Relaxed crystal structures

Sm5Bi4Te (I4/m), relaxed in r2SCAN+rVV10:
{"group": "I4/m", "cell": {"a": 10.075, "c": 6.372}, "sites": [["Sm", "2a", 0, 0, 0], ["Sm", "8h", 0.1976, 0.399, 0], ["Bi", "8h", 0.1004, 0.7009, 0], ["Te", "2b", 0, 0, 0.5]]}

Bi2Sn2Te5 (P-3m1), relaxed in r2SCAN+rVV10:
{"group": "P-3m1", "cell": {"a": 4.436, "c": 17.791}, "sites": [["Bi", "2c", 0, 0, 0.3231], ["Sn", "2d", "1/3", "2/3", 0.1049], ["Te", "1a", 0, 0, 0], ["Te", "2d", "1/3", "2/3", 0.4179], ["Te", "2d", "1/3", "2/3", 0.7921]]}

CaBi2Te4 (R-3m), relaxed in r2SCAN+rVV10:
{"group": "R-3m", "cell": {"a": 4.427, "c": 42.76}, "sites": [["Ca", "3a", 0, 0, 0], ["Bi", "6c", 0, 0, 0.4251], ["Te", "6c", 0, 0, 0.1311], ["Te", "6c", 0, 0, 0.2899]]}

Bi3InTe6 (R3m), relaxed in r2SCAN+rVV10:
{"group": "R3m", "cell": {"a": 4.362, "c": 62.335}, "sites": [["Bi", "3a", 0, 0, 0], ["Bi", "3a", 0, 0, 0.1034], ["Bi", "3a", 0, 0, 0.5029], ["In", "3a", 0, 0, 0.6027], ["Te", "3a", 0, 0, 0.1973], ["Te", "3a", 0, 0, 0.3001], ["Te", "3a", 0, 0, 0.4089], ["Te", "3a", 0, 0, 0.6944], ["Te", "3a", 0, 0, 0.8029], ["Te", "3a", 0, 0, 0.9128]]}

Bi3InTe6 (R3m), relaxed in r2SCANh:
{"group": "R3m", "cell": {"a": 4.366, "c": 64.007}, "sites": [["Bi", "3a", 0, 0, 0], ["Bi", "3a", 0, 0, 0.1048], ["Bi", "3a", 0, 0, 0.5025], ["In", "3a", 0, 0, 0.6041], ["Te", "3a", 0, 0, 0.1959], ["Te", "3a", 0, 0, 0.3007], ["Te", "3a", 0, 0, 0.4112], ["Te", "3a", 0, 0, 0.6934], ["Te", "3a", 0, 0, 0.8035], ["Te", "3a", 0, 0, 0.9151]]}

Bi3SbTe6 (P21/m), relaxed in r2SCAN+rVV10:
{"group": "P2_1/m", "cell": {"a": 13.046, "b": 4.346, "c": 13.333, "beta": 109.11}, "sites": [["Bi", "2e", 0.0505, 0.25, 0.3311], ["Bi", "2e", 0.4238, 0.25, 0.8571], ["Bi", "2e", 0.6516, 0.25, 0.5648], ["Sb", "2e", 0.8151, 0.25, 0.029], ["Te", "2e", 0.0272, 0.25, 0.8843], ["Te", "2e", 0.2415, 0.25, 0.261], ["Te", "2e", 0.3885, 0.25, 0.0694], ["Te", "2e", 0.4343, 0.25, 0.6126], ["Te", "2e", 0.755, 0.25, 0.2154], ["Te", "2e", 0.869, 0.25, 0.5085]]}

Bi3SbTe6 (R3m), relaxed in r2SCAN+rVV10:
{"group": "R3m", "cell": {"a": 4.372, "c": 62.81}, "sites": [["Bi", "3a", 0, 0, 0], ["Bi", "3a", 0, 0, 0.103], ["Bi", "3a", 0, 0, 0.5017], ["Sb", "3a", 0, 0, 0.6029], ["Te", "3a", 0, 0, 0.1959], ["Te", "3a", 0, 0, 0.3006], ["Te", "3a", 0, 0, 0.4088], ["Te", "3a", 0, 0, 0.6943], ["Te", "3a", 0, 0, 0.8024], ["Te", "3a", 0, 0, 0.9099]]}

Bi2SbTe3 (P-3m1), relaxed in r2SCAN+rVV10:
{"group": "P-3m1", "cell": {"a": 4.382, "c": 24.757}, "sites": [["Bi", "2c", 0, 0, 0.1304], ["Bi", "2d", "1/3", "2/3", 0.2958], ["Sb", "2d", "1/3", "2/3", 0.5303], ["Te", "2c", 0, 0, 0.3658], ["Te", "2d", "1/3", "2/3", 0.061], ["Te", "2d", "1/3", "2/3", 0.7867]]}

Bi3InTe6 (R3m), relaxed in r2SCAN+rVV10:
{"group": "R3m", "cell": {"a": 4.407, "c": 64.069}, "sites": [["Te", "3a", 0, 0, 0], ["In", "3a", 0, 0, 0.687], ["Te", "3a", 0, 0, 0.7296], ["Bi", "3a", 0, 0, 0.4263], ["Te", "3a", 0, 0, 0.1199], ["Te", "3a", 0, 0, 0.8324], ["Bi", "3a", 0, 0, 0.5257], ["Te", "3a", 0, 0, 0.2246], ["Bi", "3a", 0, 0, 0.9227], ["Te", "3a", 0, 0, 0.6161]]}
